Relaxed structures: Im-3m Ta(110) on Pm-3m Ca3PN(110)

4 cells of Ta(110) on 1 of Ca3PN(110), with [1-10] along [001]; the film is strained by +0.8% and +0.8% in the plane and −0.9% along its normal. The learned potential PET-MAD placed the film on the substrate, for up to three pairs of terminations. DFT then relaxed up to 6 Å on each side of the interface, with the rest of the substrate held and the rest of the film rigid, and the same atoms of each slab alone.

The interface (Ca21N7P7Ta20), relaxed in r2SCAN+rVV10:
55
Lattice="4.6974 0 0 0 6.6432 0 0 0 48" pbc="T T F"
Ca 2.343 5.434 7.016
Ca 4.695 3.083 8.051
N 2.345 3.471 8.077
P 4.69 6.525 8.362
Ca 2.348 1.42 9.539
Ca 2.348 4.696 10.043
Ca 0 0.044 11.443
N 2.346 6.624 11.432
P 4.691 3.273 11.506
Ca 2.349 1.661 13.087
Ca 2.349 4.982 13.087
P 0 0 14.748
Ca 0 3.322 14.748
N 2.349 3.322 14.748
Ca 2.349 1.661 16.408
Ca 2.349 4.982 16.408
Ca 0 0 18.069
N 2.349 0 18.069
P 0 3.322 18.069
Ca 2.349 1.661 19.73
Ca 2.349 4.982 19.73
P 0 0 21.391
Ca 0 3.322 21.391
N 2.349 3.322 21.391
Ca 2.349 1.661 23.052
Ca 2.349 4.982 23.052
P 0 3.335 24.7
Ca 0 6.639 24.656
N 2.348 6.632 24.729
Ca 2.349 4.985 26.331
Ca 2.348 1.578 26.362
P 4.697 0.076 27.584
Ca 4.697 3.173 28.982
Ca 2.347 6.217 29.334
N 2.348 3.775 29.381
Ta 2.348 3.561 31.322
Ta 4.696 1.849 32.011
Ta 4.696 5.284 32.028
Ta 2.347 0.303 32.129
Ta 2.346 1.968 34.191
Ta 4.694 3.591 34.179
Ta 2.346 5.227 34.187
Ta 4.695 0.271 34.266
Ta 2.346 0.274 36.504
Ta 4.695 1.935 36.504
Ta 2.346 3.596 36.504
Ta 4.695 5.256 36.504
Ta 4.696 0.273 38.852
Ta 2.348 1.934 38.852
Ta 4.696 3.595 38.852
Ta 2.348 5.255 38.852
Ta 2.354 0.271 41.035
Ta 0.005 1.932 41.035
Ta 2.354 3.593 41.035
Ta 0.005 5.254 41.035

The strained slab of Im-3m Ta(110) alone (Ta20), relaxed in r2SCAN+rVV10:
20
Lattice="4.6974 0 0 0 6.6432 0 0 0 22.4" pbc="T T F"
Ta 2.344 0.246 6.696
Ta 4.693 1.907 6.695
Ta 2.344 3.568 6.696
Ta 4.693 5.228 6.695
Ta 4.694 0.246 8.903
Ta 2.345 1.907 8.903
Ta 4.694 3.568 8.903
Ta 2.345 5.229 8.903
Ta 2.344 0.246 11.201
Ta 4.692 1.907 11.201
Ta 2.344 3.567 11.201
Ta 4.692 5.228 11.201
Ta 4.694 0.245 13.549
Ta 2.345 1.906 13.549
Ta 4.694 3.567 13.549
Ta 2.345 5.227 13.549
Ta 2.352 0.243 15.732
Ta 0.003 1.904 15.732
Ta 2.352 3.565 15.732
Ta 0.003 5.226 15.732
